Relaxed structures: Sr3Al3Ge2SbO14

In Sr3Al3Ge2SbO14, one Sr atom in 6 was replaced by Na, Sc or Ag. All runs used one cell of 46 atoms, in which the atoms and the lattice relaxed.

Sr3Al3Ge2SbO14 (P321), relaxed in r2SCAN:
{"group": "P321", "cell": {"a": 8.311, "c": 5.052}, "sites": [["Al", "3f", 0, 0.2488, 0.5], ["Ge", "2d", "1/3", "2/3", 0.5229], ["O", "2d", "1/3", "2/3", 0.1834], ["O", "6g", 0.0968, 0.8774, 0.2368], ["O", "6g", 0.1587, 0.4589, 0.666], ["Sb", "1a", 0, 0, 0], ["Sr", "3e", 0, 0.5741, 0]]}

Sr3Al3Ge2SbO14 (P321), relaxed in PBEsol:
{"group": "P321", "cell": {"a": 8.273, "c": 5.065}, "sites": [["Al", "3f", 0, 0.2465, 0.5], ["Ge", "2d", "1/3", "2/3", 0.5239], ["O", "2d", "1/3", "2/3", 0.1835], ["O", "6g", 0.0931, 0.8726, 0.238], ["O", "6g", 0.1572, 0.4579, 0.6704], ["Sb", "1a", 0, 0, 0], ["Sr", "3e", 0, 0.5728, 0]]}

Na substituting for Sr in Sr3Al3Ge2SbO14 (P321), 1 in 6, spin-polarized, relaxed in r2SCAN:
{"group": "C2", "cell": {"a": 14.419, "b": 8.316, "c": 10.067, "beta": 90.09}, "sites": [["Al", "4c", 0.0005, 0.7467, 0.2465], ["Al", "4c", 0.1239, 0.1263, 0.7486], ["Al", "4c", 0.1274, 0.1241, 0.2524], ["Ge", "4c", 0.1664, 0.5008, 0.2363], ["Ge", "4c", 0.1672, 0.497, 0.7366], ["Na", "2a", 0, 0.424, 0], ["O", "4c", 0.0474, 0.1761, 0.8797], ["O", "4c", 0.0486, 0.169, 0.3814], ["O", "4c", 0.0602, 0.8491, 0.8806], ["O", "4c", 0.0603, 0.8394, 0.3801], ["O", "4c", 0.0789, 0.6174, 0.1627], ["O", "4c", 0.081, 0.6226, 0.6692], ["O", "4c", 0.1099, 0.9914, 0.1177], ["O", "4c", 0.1103, 0.9877, 0.6169], ["O", "4c", 0.1461, 0.3091, 0.6623], ["O", "4c", 0.1613, 0.3046, 0.1736], ["O", "4c", 0.1647, 0.5031, 0.4074], ["O", "4c", 0.1758, 0.4981, 0.9065], ["O", "4c", 0.2285, 0.0598, 0.3397], ["O", "4c", 0.2296, 0.0783, 0.8308], ["Sb", "2a", 0, 0.0083, 0], ["Sb", "2b", 0, 0.9971, 0.5], ["Sr", "2b", 0, 0.4266, 0.5], ["Sr", "4c", 0.2109, 0.7844, 0.9998], ["Sr", "4c", 0.2135, 0.7868, 0.5003]]}

Na substituting for Sr in Sr3Al3Ge2SbO14 (P321), 1 in 6, spin-polarized, relaxed in PBEsol:
{"group": "C2", "cell": {"a": 14.371, "b": 8.27, "c": 10.1, "beta": 90.1}, "sites": [["Al", "4c", 0.0008, 0.7491, 0.2461], ["Al", "4c", 0.1227, 0.1246, 0.7492], ["Al", "4c", 0.1264, 0.1224, 0.2529], ["Ge", "4c", 0.1664, 0.5007, 0.2357], ["Ge", "4c", 0.1673, 0.4973, 0.736], ["Na", "2a", 0, 0.4264, 0], ["O", "4c", 0.0459, 0.1793, 0.8792], ["O", "4c", 0.0471, 0.1719, 0.3812], ["O", "4c", 0.0626, 0.8404, 0.3797], ["O", "4c", 0.0627, 0.8505, 0.88], ["O", "4c", 0.0787, 0.6183, 0.1604], ["O", "4c", 0.0798, 0.6224, 0.6673], ["O", "4c", 0.1099, 0.9861, 0.1193], ["O", "4c", 0.1107, 0.9836, 0.6175], ["O", "4c", 0.1465, 0.3076, 0.6606], ["O", "4c", 0.1614, 0.3029, 0.1716], ["O", "4c", 0.1646, 0.5031, 0.4072], ["O", "4c", 0.1769, 0.4995, 0.906], ["O", "4c", 0.2282, 0.0608, 0.3427], ["O", "4c", 0.229, 0.0783, 0.833], ["Sb", "2a", 0, 0.009, 0], ["Sb", "2b", 0, 0.9974, 0.5], ["Sr", "2b", 0, 0.4278, 0.5], ["Sr", "4c", 0.2116, 0.7842, 0], ["Sr", "4c", 0.2142, 0.7867, 0.4998]]}

Sc substituting for Sr in Sr3Al3Ge2SbO14 (P321), 1 in 6, spin-polarized, relaxed in r2SCAN:
{"group": "C2", "cell": {"a": 14.043, "b": 8.17, "c": 10.233, "beta": 90.61}, "sites": [["Al", "4c", 0.0057, 0.2474, 0.2568], ["Al", "4c", 0.1225, 0.8722, 0.7579], ["Al", "4c", 0.1236, 0.903, 0.2419], ["Ge", "4c", 0.1555, 0.4949, 0.7722], ["Ge", "4c", 0.159, 0.5089, 0.2529], ["O", "4c", 0.0446, 0.8317, 0.6268], ["O", "4c", 0.0492, 0.8103, 0.1097], ["O", "4c", 0.0625, 0.1616, 0.6186], ["O", "4c", 0.0649, 0.3766, 0.8466], ["O", "4c", 0.077, 0.3913, 0.3421], ["O", "4c", 0.0793, 0.1137, 0.1674], ["O", "4c", 0.1192, 0.0155, 0.885], ["O", "4c", 0.1197, 0.0021, 0.4009], ["O", "4c", 0.1302, 0.684, 0.8491], ["O", "4c", 0.1357, 0.5, 0.0858], ["O", "4c", 0.1578, 0.704, 0.3205], ["O", "4c", 0.1603, 0.5058, 0.6049], ["O", "4c", 0.2365, 0.9309, 0.1571], ["O", "4c", 0.2371, 0.9057, 0.6938], ["Sb", "2a", 0, 0.0018, 0], ["Sb", "2b", 0, 0.0008, 0.5], ["Sc", "2a", 0, 0.6044, 0], ["Sr", "2b", 0, 0.58, 0.5], ["Sr", "4c", 0.215, 0.2165, 0.0103], ["Sr", "4c", 0.2164, 0.2302, 0.4997]]}

Sc substituting for Sr in Sr3Al3Ge2SbO14 (P321), 1 in 6, spin-polarized, relaxed in PBEsol:
{"group": "C2", "cell": {"a": 14.083, "b": 8.094, "c": 10.219, "beta": 90.31}, "sites": [["Al", "4c", 0.0052, 0.2458, 0.2528], ["Al", "4c", 0.1224, 0.8998, 0.2421], ["Al", "4c", 0.1232, 0.8797, 0.7527], ["Ge", "4c", 0.1562, 0.4983, 0.7721], ["Ge", "4c", 0.1595, 0.5076, 0.2551], ["O", "4c", 0.0427, 0.8289, 0.6266], ["O", "4c", 0.0496, 0.7986, 0.1103], ["O", "4c", 0.0602, 0.3896, 0.85], ["O", "4c", 0.0647, 0.1607, 0.6217], ["O", "4c", 0.0775, 0.3855, 0.3432], ["O", "4c", 0.0798, 0.1117, 0.1613], ["O", "4c", 0.1165, 0.0275, 0.8788], ["O", "4c", 0.1191, 0.0084, 0.3983], ["O", "4c", 0.1369, 0.6927, 0.8482], ["O", "4c", 0.1414, 0.4946, 0.0861], ["O", "4c", 0.1545, 0.704, 0.3257], ["O", "4c", 0.16, 0.504, 0.6038], ["O", "4c", 0.2354, 0.916, 0.6813], ["O", "4c", 0.237, 0.9254, 0.1572], ["Sb", "2a", 0, 0.9929, 0], ["Sb", "2b", 0, 0.0023, 0.5], ["Sc", "2a", 0, 0.593, 0], ["Sr", "2b", 0, 0.5766, 0.5], ["Sr", "4c", 0.2159, 0.2121, 0.0092], ["Sr", "4c", 0.2165, 0.2268, 0.5023]]}

Ag substituting for Sr in Sr3Al3Ge2SbO14 (P321), 1 in 6, spin-polarized, relaxed in r2SCAN:
{"group": "C2", "cell": {"a": 14.336, "b": 8.297, "c": 10.069, "beta": 90.27}, "sites": [["Ag", "2a", 0, 0.6045, 0], ["Al", "4c", 0.0007, 0.2502, 0.7514], ["Al", "4c", 0.124, 0.8739, 0.2514], ["Al", "4c", 0.1275, 0.8781, 0.7482], ["Ge", "4c", 0.1634, 0.5022, 0.261], ["Ge", "4c", 0.1655, 0.4995, 0.764], ["O", "4c", 0.048, 0.8196, 0.1155], ["O", "4c", 0.0486, 0.83, 0.6198], ["O", "4c", 0.0619, 0.1582, 0.6199], ["O", "4c", 0.0623, 0.1452, 0.124], ["O", "4c", 0.0772, 0.3828, 0.838], ["O", "4c", 0.0803, 0.3748, 0.334], ["O", "4c", 0.11, 0.0101, 0.8836], ["O", "4c", 0.1106, 0.0116, 0.3831], ["O", "4c", 0.1446, 0.6903, 0.3365], ["O", "4c", 0.1601, 0.6958, 0.828], ["O", "4c", 0.1631, 0.5025, 0.0901], ["O", "4c", 0.1648, 0.4968, 0.5934], ["O", "4c", 0.2298, 0.9208, 0.1679], ["O", "4c", 0.2305, 0.9405, 0.6658], ["Sb", "2a", 0, 0.9964, 0], ["Sb", "2b", 0, 0.0009, 0.5], ["Sr", "2b", 0, 0.5738, 0.5], ["Sr", "4c", 0.2117, 0.2155, 0], ["Sr", "4c", 0.2139, 0.2138, 0.4992]]}

Ag substituting for Sr in Sr3Al3Ge2SbO14 (P321), 1 in 6, spin-polarized, relaxed in PBEsol:
{"group": "C2", "cell": {"a": 14.29, "b": 8.239, "c": 10.1, "beta": 90.12}, "sites": [["Ag", "2a", 0, 0.5996, 0], ["Al", "4c", 0.0004, 0.2483, 0.752], ["Al", "4c", 0.1228, 0.8765, 0.2507], ["Al", "4c", 0.1265, 0.8806, 0.7471], ["Ge", "4c", 0.1639, 0.5023, 0.2618], ["Ge", "4c", 0.1649, 0.5002, 0.7648], ["O", "4c", 0.0463, 0.8276, 0.6208], ["O", "4c", 0.0467, 0.815, 0.1157], ["O", "4c", 0.0641, 0.1574, 0.6211], ["O", "4c", 0.0652, 0.1403, 0.1259], ["O", "4c", 0.0751, 0.3846, 0.8414], ["O", "4c", 0.0798, 0.3745, 0.3358], ["O", "4c", 0.11, 0.0156, 0.8821], ["O", "4c", 0.1116, 0.0158, 0.3834], ["O", "4c", 0.1448, 0.6922, 0.3381], ["O", "4c", 0.1606, 0.6985, 0.8295], ["O", "4c", 0.164, 0.4966, 0.5939], ["O", "4c", 0.1656, 0.5003, 0.0906], ["O", "4c", 0.2299, 0.9406, 0.6618], ["O", "4c", 0.23, 0.9198, 0.1661], ["Sb", "2a", 0, 0.9942, 0], ["Sb", "2b", 0, 0.0016, 0.5], ["Sr", "2b", 0, 0.5725, 0.5], ["Sr", "4c", 0.2127, 0.2149, 0.0004], ["Sr", "4c", 0.2147, 0.2145, 0.5002]]}
